Relaxed surfaces of MnAlSi (C2/c)

Miller indices refer to the conventional cell with roughly a = 4.5 Å, b = 7.8 Å, c = 4.8 Å, beta = 118.2°. A slab's termination, or an adsorbate's site, needn't be the most stable one. Unless it was free, the lattice is the bulk crystal's, which may come from another functional.

A (001) slab (8 Al, 8 Mn and 8 Si atoms), relaxed in r2SCAN:
24
Lattice="4.4115 0 0 -2.1804 3.835 0 0 0 29.0143" pbc="T T F"
Al 0.577 1.602 6.936
Si 2.837 0.358 7.173
Mn -1.583 2.904 7.262
Al 1.642 2.184 9.193
Mn 3.854 0.958 9.282
Si -0.561 3.505 9.275
Al 1.617 3.457 11.333
Mn 1.636 0.897 11.364
Si -0.547 2.153 11.364
Al 0.52 0.203 13.451
Si 2.683 1.512 13.458
Mn 0.507 2.781 13.459
Si 2.706 0.167 15.556
Al 0.457 1.476 15.563
Mn 2.701 2.733 15.555
Mn 3.752 0.782 17.651
Al 1.591 2.057 17.681
Si -0.657 3.361 17.65
Mn 1.534 0.72 19.732
Si -0.642 2.009 19.739
Al 1.566 3.329 19.822
Si 2.551 1.321 21.841
Mn 0.379 2.61 21.752
Al 0.4 0.077 22.078

A (13-1) slab (10 Al, 10 Mn and 10 Si atoms), relaxed in r2SCAN:
30
Lattice="4.8021 0 0 -1.6001 6.9699 0 0 0 23.3705" pbc="T T F"
Al 4.066 3.151 7.009
Mn 3.16 0.633 7.343
Al 0.769 1.096 7.321
Si 0.583 5.382 7.257
Mn 1.744 3.407 7.8
Si 2.873 5.72 7.767
Si 3.155 2.119 9.249
Mn -0.654 4.441 9.286
Al 0.348 6.871 9.307
Si 0.733 2.46 9.784
Al 1.717 4.813 9.806
Mn 4.404 0.155 9.858
Mn 2.001 1.198 11.42
Si -0.664 5.831 11.403
Al 3.051 3.537 11.458
Al 4.419 1.552 11.913
Mn 0.667 3.89 11.95
Si 1.731 6.228 11.968
Mn 3.066 4.933 13.512
Al 0.951 0.276 13.564
Si 1.934 2.629 13.587
Mn 3.322 0.648 14.085
Si -0.487 2.97 14.121
Al 0.719 5.188 14.064
Mn 0.923 1.682 15.571
Si 2.996 6.339 15.603
Mn -0.492 4.456 16.027
Al 1.899 3.993 16.05
Si 0.485 6.676 16.114
Al 3.404 1.938 16.361

A (10-1) slab (12 Al, 12 Mn and 12 Si atoms), relaxed in r2SCAN:
36
Lattice="4.8021 0 0 0 7.6264 0 0 0 24.0039" pbc="T T F"
Al 2.775 4.041 6.828
Al 0.374 7.398 6.828
Si 2.914 1.326 7.085
Si 0.513 2.487 7.085
Mn 0.439 4.859 7.298
Mn 2.84 6.581 7.298
Al 1.681 0.306 9.018
Al 4.082 3.507 9.018
Mn 4.13 0.975 9.118
Mn 1.729 2.838 9.118
Si 1.867 5.324 9.085
Si 4.268 6.116 9.085
Si 0.688 1.563 11.024
Si 3.09 2.25 11.024
Al 0.66 4.163 11.013
Mn 3.071 4.764 11.043
Mn 0.67 6.676 11.043
Al 3.061 7.276 11.013
Al 4.408 0.35 12.991
Mn 1.998 0.95 12.96
Mn 4.399 2.863 12.96
Al 2.007 3.463 12.991
Si 4.38 5.376 12.98
Si 1.979 6.063 12.98
Si 3.202 1.511 14.919
Si 0.801 2.303 14.919
Mn 0.938 4.788 14.886
Mn 3.34 6.652 14.886
Al 3.387 4.119 14.985
Al 0.986 7.32 14.985
Mn 4.629 1.045 16.706
Mn 2.228 2.768 16.706
Si 2.154 5.14 16.919
Si 4.555 6.3 16.919
Al 2.293 0.228 17.176
Al 4.694 3.585 17.176

A (130) slab (10 Al, 10 Mn and 10 Si atoms), relaxed in r2SCAN:
30
Lattice="4.7164 0 0 1.7158 7.059 0 0 0 23.4304" pbc="T T F"
Al 1.026 1.823 7.032
Si 3.923 6.607 7.253
Mn 4.9 4.28 7.354
Al 3.449 2.269 7.646
Si 2.52 4.651 7.605
Mn 6.25 6.863 7.766
Mn 2.168 0.932 9.301
Si 1.192 3.283 9.273
Al 4.865 5.588 9.36
Si 4.524 1.252 9.77
Mn 3.521 3.58 9.849
Al 2.505 5.974 9.863
Al 2.174 2.279 11.425
Mn 1.172 4.636 11.47
Si 4.904 7.023 11.497
Si 3.529 4.943 11.933
Mn 0.828 0.27 11.96
Al 4.543 2.627 12.006
Mn 3.196 1.327 13.581
Al 5.927 5.992 13.568
Si 2.192 3.654 13.661
Mn 4.549 3.974 14.129
Al 3.568 6.378 14.071
Si 0.808 1.623 14.157
Mn 2.183 5.103 15.664
Si 4.197 0.255 15.825
Al 3.268 2.638 15.784
Mn 1.817 0.627 16.076
Si 4.51 5.359 16.178
Al 0.975 3.083 16.398
